Relaxed structures: P-3m1 Rb2PtC2(10-10) on F-43m InP(100)

5 cells of Rb2PtC2(10-10) on 8 of InP(100), with [2-423] along [001]; the film is strained by +1.4% and −1.6% in the plane and +0.7% along its normal. The learned potential PET-MAD placed the film on the substrate, for up to three pairs of terminations. DFT then relaxed up to 6 Å on each side of the interface, with the rest of the substrate held and the rest of the film rigid, and the same atoms of each slab alone.

The interface (50 C, 64 In, 64 P, 25 Pt and 50 Rb atoms), relaxed in r2SCAN+rVV10:
253
Lattice="8.3241 8.3241 0 -8.3241 8.3241 0 0 0 60.48" pbc="T T F"
In -0.001 0.005 7.449
In -4.163 4.167 7.449
In 4.161 4.167 7.449
In -0.001 8.329 7.449
P 0.001 2.387 7.657
P 0.001 5.946 7.654
P -4.161 6.549 7.657
P 4.163 6.549 7.657
P -4.161 10.108 7.654
P 4.163 10.108 7.654
P 0.001 10.711 7.657
P 0.001 14.27 7.654
In -2.08 6.242 9.209
In 2.078 6.242 9.21
In -6.242 10.404 9.209
In -2.084 10.405 9.21
In 2.082 10.404 9.209
In 6.24 10.405 9.21
In -2.08 14.566 9.209
In 2.078 14.567 9.21
P -2.088 4.161 10.697
P 2.088 4.16 10.698
P -6.25 8.323 10.697
P -2.074 8.322 10.698
P 2.074 8.323 10.697
P 6.25 8.322 10.698
P -2.088 12.485 10.697
P 2.088 12.485 10.698
In 0 0 12.161
In -4.162 4.162 12.161
In 0 4.162 12.161
In 4.162 4.162 12.161
In -4.162 8.324 12.161
In 0 8.324 12.161
In 4.162 8.324 12.161
In 0 12.486 12.161
P 0 2.081 13.633
P -4.162 6.243 13.633
P 0 6.243 13.633
P 4.162 6.243 13.633
P -4.162 10.405 13.633
P 0 10.405 13.633
P 4.162 10.405 13.633
P 0 14.567 13.633
In -2.081 2.081 15.104
In 2.081 2.081 15.104
In -6.243 6.243 15.104
In -2.081 6.243 15.104
In 2.081 6.243 15.104
In 6.243 6.243 15.104
In -2.081 10.405 15.104
In 2.081 10.405 15.104
P -2.081 4.162 16.576
P 2.081 4.162 16.576
P -6.243 8.324 16.576
P -2.081 8.324 16.576
P 2.081 8.324 16.576
P 6.243 8.324 16.576
P -2.081 12.486 16.576
P 2.081 12.486 16.576
In 0 0 18.047
In -4.162 4.162 18.047
In 0 4.162 18.047
In 4.162 4.162 18.047
In -4.162 8.324 18.047
In 0 8.324 18.047
In 4.162 8.324 18.047
In 0 12.486 18.047
P 0 2.081 19.519
P -4.162 6.243 19.519
P 0 6.243 19.519
P 4.162 6.243 19.519
P -4.162 10.405 19.519
P 0 10.405 19.519
P 4.162 10.405 19.519
P 0 14.567 19.519
In -2.081 2.081 20.99
In 2.081 2.081 20.99
In -6.243 6.243 20.99
In -2.081 6.243 20.99
In 2.081 6.243 20.99
In 6.243 6.243 20.99
In -2.081 10.405 20.99
In 2.081 10.405 20.99
P -2.081 4.162 22.462
P 2.081 4.162 22.462
P -6.243 8.324 22.462
P -2.081 8.324 22.462
P 2.081 8.324 22.462
P 6.243 8.324 22.462
P -2.081 12.486 22.462
P 2.081 12.486 22.462
In 0 0 23.933
In -4.162 4.162 23.933
In 0 4.162 23.933
In 4.162 4.162 23.933
In -4.162 8.324 23.933
In 0 8.324 23.933
In 4.162 8.324 23.933
In 0 12.486 23.933
P -0.036 2.09 25.381
P -4.068 6.243 25.402
P -0.007 6.239 25.404
P 4.086 6.248 25.427
P -4.242 10.409 25.407
P 0.014 10.413 25.405
P 4.22 10.398 25.418
P 0.014 14.557 25.396
In -6.166 6.232 26.805
In 6.215 6.278 26.823
In -2.123 10.437 26.807
In 1.97 2.197 26.919
In 2.128 10.361 26.865
In -2.025 2.193 26.97
In -2.009 6.144 26.984
In 1.985 6.141 26.985
P -6.539 8.308 28.319
P 6.581 8.327 28.428
P -1.799 8.383 28.375
P -2.373 12.516 28.385
In 0.02 12.52 28.364
P 2.398 12.484 28.39
P 1.824 8.317 28.498
P 2.163 4.13 28.556
P -2.32 4.16 28.584
In 4.209 8.269 28.616
In -4.18 8.442 28.582
In -0.096 4.026 29.818
Rb 3.796 10.911 31.238
Rb 2.931 5.743 31.35
Rb -7.751 8.772 31.365
Rb -2.245 7.262 31.508
Rb -1.083 12.306 31.696
Pt -0.009 3.77 32.427
C 1.865 3.103 32.658
C -1.908 4.361 32.691
C -5.267 10.996 32.81
C -3.107 4.741 32.894
Pt -4.995 5.36 33.024
C 4.751 7.724 33.027
C 3.555 8.163 33.025
Pt 1.636 8.738 33.038
Pt -3.407 10.337 33.007
Pt 6.627 7.024 33.083
C -0.281 9.324 33.07
C -1.498 9.698 33.105
C 1.413 14.295 33.058
C 0.202 14.683 33.102
Rb -0.459 6.609 34.538
Rb -5.521 8.296 34.506
Rb 6.045 10.068 34.456
Rb 4.464 4.988 34.579
Rb 1.153 11.631 34.585
Rb 1.471 3.195 36
Rb -3.625 4.923 36.067
Rb 3.097 8.234 36.072
Rb -1.909 9.885 36.105
Rb -0.254 14.894 36.109
Pt -0.848 1.2 37.621
C 3.908 5.145 37.617
C 2.725 5.581 37.626
Pt 0.817 6.195 37.621
C -1.087 6.81 37.617
C -2.269 7.246 37.626
Pt -4.177 7.859 37.621
C -6.081 8.475 37.617
C -7.264 8.911 37.626
C 5.572 10.139 37.617
C 4.39 10.575 37.626
Pt 2.482 11.189 37.621
C 0.578 11.804 37.617
C -0.604 12.24 37.626
Pt -2.512 12.854 37.621
Rb -1.384 4.152 39.19
Rb 5.275 7.482 39.19
Rb 0.28 9.147 39.19
Rb -4.714 10.812 39.19
Rb 1.945 14.141 39.19
Rb 0.53 0.745 40.721
Rb 2.195 5.74 40.721
Rb -2.799 7.404 40.721
Rb 3.86 10.734 40.721
Rb -1.135 12.399 40.721
C 1.893 3.084 42.294
Pt -0.015 3.697 42.289
C -1.919 4.313 42.285
C -3.102 4.748 42.294
Pt -5.01 5.362 42.289
Pt 6.644 7.027 42.289
C 4.74 7.642 42.285
C 3.558 8.078 42.294
Pt 1.65 8.692 42.289
C -0.254 9.307 42.285
C -1.437 9.743 42.294
Pt -3.345 10.357 42.289
C -5.249 10.972 42.285
C 1.41 14.302 42.285
C 0.228 14.737 42.294
Rb 4.443 4.985 43.857
Rb -0.552 6.649 43.857
Rb -5.546 8.314 43.857
Rb 6.107 9.979 43.857
Rb 1.113 11.644 43.857
Rb 1.363 3.242 45.388
Rb -3.632 4.907 45.388
Rb 3.027 8.237 45.388
Rb -1.967 9.902 45.388
Rb -0.302 14.896 45.388
Pt -0.848 1.2 46.956
C 3.908 5.145 46.952
C 2.725 5.581 46.961
Pt 0.817 6.195 46.956
C -1.087 6.81 46.952
C -2.269 7.246 46.961
Pt -4.177 7.859 46.956
C -6.081 8.475 46.952
C -7.264 8.911 46.961
C 5.572 10.139 46.952
C 4.39 10.575 46.961
Pt 2.482 11.189 46.956
C 0.578 11.804 46.952
C -0.604 12.24 46.961
Pt -2.512 12.854 46.956
Rb -1.407 4.153 48.512
Rb 5.252 7.483 48.512
Rb 0.257 9.148 48.512
Rb -4.737 10.813 48.512
Rb 1.922 14.142 48.512
Rb 0.485 0.748 49.993
Rb 2.15 5.742 49.993
Rb -2.844 7.407 49.993
Rb 3.815 10.737 49.993
Rb -1.179 12.402 49.993
C 1.987 3.024 51.585
Pt 0.091 3.654 51.598
C -1.802 4.292 51.557
C -3.007 4.689 51.585
Pt -4.903 5.319 51.598
Pt 6.75 6.984 51.598
C 4.858 7.621 51.557
C 3.652 8.018 51.585
Pt 1.756 8.649 51.598
C -0.137 9.286 51.557
C -1.343 9.683 51.585
Pt -3.238 10.313 51.598
C -5.131 10.951 51.557
C 1.528 14.281 51.557
C 0.322 14.677 51.585
Rb 4.187 5.076 53.028
Rb -0.807 6.741 53.028
Rb -5.802 8.405 53.028
Rb 5.852 10.07 53.028
Rb 0.858 11.735 53.028

The strained slab of P-3m1 Rb2PtC2(10-10) alone (50 C, 25 Pt and 50 Rb atoms), relaxed in r2SCAN+rVV10:
125
Lattice="8.3241 8.3241 0 -8.3241 8.3241 0 0 0 34.56" pbc="T T F"
Rb 2.372 5.692 6.536
Rb -2.618 7.356 6.536
Rb -7.609 9.02 6.536
Rb 4.044 10.685 6.536
Rb -0.958 12.352 6.535
C -2.016 4.381 7.946
C 4.643 7.71 7.944
C -0.351 9.375 7.945
C -5.346 11.04 7.946
C 1.314 14.369 7.946
C 1.771 3.118 7.976
Pt -0.122 3.75 7.958
C -3.223 4.783 7.976
Pt -5.116 5.416 7.956
Pt 6.538 7.08 7.957
C 3.436 8.112 7.975
Pt 1.543 8.745 7.957
C -1.558 9.777 7.975
Pt -3.451 10.41 7.957
C 0.106 14.771 7.974
Rb 4.435 5.006 9.569
Rb -0.557 6.67 9.57
Rb -5.55 8.334 9.57
Rb 6.105 9.999 9.569
Rb 1.109 11.664 9.568
Rb 1.359 3.257 11.053
Rb -3.637 4.923 11.053
Rb 3.023 8.252 11.053
Rb -1.971 9.917 11.053
Rb -0.307 14.911 11.052
Pt -0.882 1.216 12.617
C 3.873 5.161 12.613
C 2.691 5.597 12.622
Pt 0.783 6.21 12.617
C -1.121 6.826 12.613
C -2.303 7.261 12.622
Pt -4.211 7.875 12.617
C -6.115 8.491 12.613
C -7.298 8.926 12.622
C 5.538 10.155 12.613
C 4.356 10.591 12.622
Pt 2.448 11.205 12.617
C 0.544 11.82 12.613
C -0.638 12.256 12.622
Pt -2.546 12.87 12.617
Rb -1.419 4.168 14.185
Rb 5.241 7.498 14.185
Rb 0.246 9.162 14.185
Rb -4.748 10.827 14.185
Rb 1.911 14.157 14.185
Rb 0.496 0.761 15.717
Rb 2.161 5.755 15.717
Rb -2.833 7.42 15.717
Rb 3.826 10.75 15.717
Rb -1.169 12.415 15.717
C 1.859 3.099 17.29
Pt -0.049 3.713 17.285
C -1.953 4.328 17.281
C -3.136 4.764 17.29
Pt -5.044 5.378 17.285
Pt 6.61 7.043 17.285
C 4.706 7.658 17.281
C 3.524 8.094 17.29
Pt 1.616 8.708 17.285
C -0.288 9.323 17.281
C -1.471 9.759 17.29
Pt -3.379 10.372 17.285
C -5.283 10.988 17.281
C 1.376 14.317 17.281
C 0.194 14.753 17.29
Rb 4.408 5 18.853
Rb -0.586 6.665 18.853
Rb -5.581 8.33 18.853
Rb 6.073 9.995 18.853
Rb 1.079 11.66 18.853
Rb 1.329 3.258 20.384
Rb -3.666 4.923 20.384
Rb 2.993 8.253 20.384
Rb -2.001 9.917 20.384
Rb -0.336 14.912 20.384
C 3.873 5.161 21.948
C -1.121 6.826 21.948
C -6.115 8.491 21.948
C 5.538 10.155 21.948
C 0.544 11.82 21.948
Pt -0.882 1.216 21.952
C 2.691 5.597 21.957
Pt 0.783 6.21 21.952
C -2.303 7.261 21.957
Pt -4.211 7.875 21.952
C -7.298 8.926 21.957
C 4.356 10.591 21.957
Pt 2.448 11.205 21.952
C -0.638 12.256 21.957
Pt -2.546 12.87 21.952
Rb -1.442 4.169 23.508
Rb 5.218 7.499 23.508
Rb 0.223 9.164 23.508
Rb -4.771 10.828 23.508
Rb 1.888 14.158 23.508
Rb 0.451 0.764 24.989
Rb 2.116 5.758 24.989
Rb -2.878 7.423 24.989
Rb 3.781 10.753 24.989
Rb -1.213 12.418 24.989
C 1.953 3.039 26.581
Pt 0.057 3.67 26.594
C -1.836 4.308 26.553
C -3.042 4.704 26.581
Pt -4.937 5.335 26.594
Pt 6.716 7 26.594
C 4.824 7.637 26.553
C 3.618 8.034 26.581
Pt 1.722 8.664 26.594
C -0.171 9.302 26.553
C -1.377 9.699 26.581
Pt -3.273 10.329 26.594
C -5.165 10.967 26.553
C 1.494 14.296 26.553
C 0.288 14.693 26.581
Rb 4.153 5.092 28.024
Rb -0.841 6.756 28.024
Rb -5.836 8.421 28.024
Rb 5.818 10.086 28.024
Rb 0.824 11.751 28.024

The interface (50 C, 64 In, 64 P, 25 Pt and 50 Rb atoms), relaxed in r2SCAN+rVV10:
253
Lattice="8.3241 8.3241 0 -8.3241 8.3241 0 0 0 61.44" pbc="T T F"
P 0.004 6.188 6.66
P -4.158 10.35 6.66
P 4.166 10.35 6.66
P 0.004 14.512 6.66
In -1.606 6.25 8.483
In 1.602 6.253 8.493
In -5.768 10.411 8.483
In -2.56 10.415 8.493
In 2.556 10.412 8.483
In 5.764 10.415 8.493
In -1.606 14.574 8.483
In 1.603 14.577 8.493
P -2.086 4.17 9.894
P 2.081 4.167 9.891
P -6.248 8.332 9.894
P -2.081 8.329 9.891
P 2.076 8.332 9.894
P 6.243 8.329 9.891
P -2.086 12.494 9.894
P 2.081 12.491 9.891
In -0.003 0.025 11.39
In -0.002 4.137 11.385
In -4.165 4.187 11.39
In 4.159 4.187 11.39
In -4.164 8.3 11.385
In -0.003 8.349 11.39
In 4.16 8.3 11.385
In -0.002 12.461 11.385
P 0 2.081 12.854
P -4.162 6.243 12.854
P 0 6.243 12.854
P 4.162 6.243 12.854
P -4.162 10.405 12.854
P 0 10.405 12.854
P 4.162 10.405 12.854
P 0 14.567 12.854
In -2.081 2.081 14.325
In 2.081 2.081 14.325
In -6.243 6.243 14.325
In -2.081 6.243 14.325
In 2.081 6.243 14.325
In 6.243 6.243 14.325
In -2.081 10.405 14.325
In 2.081 10.405 14.325
P -2.081 4.162 15.797
P 2.081 4.162 15.797
P -6.243 8.324 15.797
P -2.081 8.324 15.797
P 2.081 8.324 15.797
P 6.243 8.324 15.797
P -2.081 12.486 15.797
P 2.081 12.486 15.797
In 0 0 17.268
In -4.162 4.162 17.268
In 0 4.162 17.268
In 4.162 4.162 17.268
In -4.162 8.324 17.268
In 0 8.324 17.268
In 4.162 8.324 17.268
In 0 12.486 17.268
P 0 2.081 18.74
P -4.162 6.243 18.74
P 0 6.243 18.74
P 4.162 6.243 18.74
P -4.162 10.405 18.74
P 0 10.405 18.74
P 4.162 10.405 18.74
P 0 14.567 18.74
In -2.081 2.081 20.211
In 2.081 2.081 20.211
In -6.243 6.243 20.211
In -2.081 6.243 20.211
In 2.081 6.243 20.211
In 6.243 6.243 20.211
In -2.081 10.405 20.211
In 2.081 10.405 20.211
P -2.081 4.162 21.683
P 2.081 4.162 21.683
P -6.243 8.324 21.683
P -2.081 8.324 21.683
P 2.081 8.324 21.683
P 6.243 8.324 21.683
P -2.081 12.486 21.683
P 2.081 12.486 21.683
In 0 0 23.154
In -4.162 4.162 23.154
In 0 4.162 23.154
In 4.162 4.162 23.154
In -4.162 8.324 23.154
In 0 8.324 23.154
In 4.162 8.324 23.154
In 0 12.486 23.154
P 0 2.081 24.626
P -4.162 6.243 24.626
P 0 6.243 24.626
P 4.162 6.243 24.626
P -4.162 10.405 24.626
P 0 10.405 24.626
P 4.162 10.405 24.626
P 0 14.567 24.626
In -2.097 2.107 26.093
In 2.067 6.224 26.103
In -2.07 6.263 26.088
In -6.229 10.407 26.107
In -2.094 10.375 26.086
In 2.1 10.388 26.113
In -2.065 14.534 26.093
In 2.06 14.578 26.116
P 6.227 8.32 27.514
P -2.097 4.204 27.576
P 2.072 4.154 27.643
P -2.095 8.318 27.614
P 2.098 8.285 27.614
P -6.275 8.351 27.625
P -2.054 12.432 27.567
P 2.083 12.479 27.584
In -0.084 0.421 29.005
In -0.049 3.758 29.035
In -4.17 4.604 29.022
In 4.207 4.568 28.994
In -4.186 7.853 29.028
In 4.21 7.916 29.019
In 0.004 8.717 29.021
In 0.018 11.995 29.016
P -0.584 2.084 30.748
P 4.792 6.224 30.706
P 0.221 10.347 30.842
P -4.44 6.228 30.861
Rb 4.47 11.059 32.81
Rb -2.067 7.746 32.898
Rb -1.031 12.835 32.898
Rb -6.722 9.123 32.966
Rb 2.442 6.138 33.072
C 2.202 3.402 34.732
Pt 0.319 4.052 34.715
C -1.562 4.708 34.682
C -2.77 5.129 34.688
Pt -4.659 5.76 34.678
Pt 6.98 7.387 34.726
C 5.093 8.03 34.706
C 3.883 8.446 34.725
Pt 1.987 9.062 34.739
C 0.091 9.677 34.739
Pt -3.02 10.687 34.742
C -4.91 11.317 34.72
C 1.763 14.685 34.695
C 0.544 15.07 34.728
C -1.122 10.081 34.757
Rb -1.887 2.025 36.213
Rb 4.714 5.361 36.244
Rb 1.404 12.04 36.194
Rb -0.281 7.022 36.284
Rb -5.218 8.659 36.307
Rb 1.683 3.592 37.81
Rb -3.312 5.246 37.788
Rb 3.362 8.595 37.809
Rb -1.621 10.257 37.824
Rb 0.014 15.246 37.81
Pt -0.585 1.562 39.369
C 4.17 5.507 39.365
C 2.988 5.943 39.374
Pt 1.08 6.557 39.369
C -0.825 7.172 39.365
C -2.007 7.608 39.374
Pt -3.915 8.222 39.369
C -5.819 8.837 39.365
C -7.001 9.273 39.374
C 5.835 10.502 39.365
C 4.652 10.938 39.374
Pt 2.744 11.551 39.369
C 0.84 12.166 39.365
C -0.342 12.602 39.374
Pt -2.25 13.216 39.369
Rb -1.122 4.514 40.937
Rb -6.117 6.179 40.937
Rb 5.537 7.844 40.937
Rb 0.543 9.509 40.937
Rb -4.452 11.174 40.937
Rb 0.793 1.107 42.468
Rb 2.457 6.102 42.468
Rb -2.537 7.767 42.468
Rb 4.122 11.096 42.468
Rb -0.872 12.761 42.468
C 2.155 3.446 44.041
Pt 0.247 4.06 44.036
C -1.657 4.675 44.032
C -2.839 5.111 44.041
Pt -4.747 5.724 44.036
Pt 6.906 7.389 44.036
C 5.002 8.005 44.032
C 3.82 8.44 44.041
Pt 1.912 9.054 44.036
C 0.008 9.669 44.032
C -1.174 10.105 44.041
Pt -3.083 10.719 44.036
C -4.987 11.334 44.032
C 1.673 14.664 44.032
C 0.49 15.1 44.041
Rb -1.954 2.017 45.604
Rb 4.705 5.347 45.604
Rb -0.29 7.012 45.604
Rb -5.284 8.677 45.604
Rb 1.375 12.006 45.604
Rb 1.625 3.605 47.135
Rb -3.369 5.269 47.135
Rb 3.29 8.599 47.135
Rb -1.705 10.264 47.135
Rb -0.04 15.258 47.135
Pt -0.585 1.562 48.703
C 4.17 5.507 48.699
C 2.988 5.943 48.708
Pt 1.08 6.557 48.703
C -0.825 7.172 48.699
C -2.007 7.608 48.708
Pt -3.915 8.222 48.703
C -5.819 8.837 48.699
C -7.001 9.273 48.708
C 5.835 10.502 48.699
C 4.652 10.938 48.708
Pt 2.744 11.551 48.703
C 0.84 12.166 48.699
C -0.342 12.602 48.708
Pt -2.25 13.216 48.703
Rb -1.145 4.516 50.259
Rb -6.14 6.18 50.259
Rb 5.514 7.845 50.259
Rb 0.52 9.51 50.259
Rb -4.475 11.175 50.259
Rb 0.748 1.11 51.741
Rb 2.413 6.105 51.741
Rb -2.582 7.77 51.741
Rb 4.077 11.099 51.741
Rb -0.917 12.764 51.741
C 2.249 3.386 53.332
Pt 0.354 4.016 53.346
C -1.539 4.654 53.304
C -2.745 5.051 53.332
Pt -4.641 5.681 53.346
Pt 7.013 7.346 53.346
C 5.12 7.984 53.304
C 3.914 8.38 53.332
Pt 2.018 9.011 53.346
C 0.126 9.648 53.304
C -1.08 10.045 53.332
Pt -2.976 10.676 53.346
C -4.869 11.313 53.304
C 1.79 14.643 53.304
C 0.585 15.04 53.332
Rb 4.45 5.438 54.775
Rb -0.545 7.103 54.775
Rb -5.539 8.768 54.775
Rb 6.114 10.432 54.775
Rb 1.12 12.097 54.775
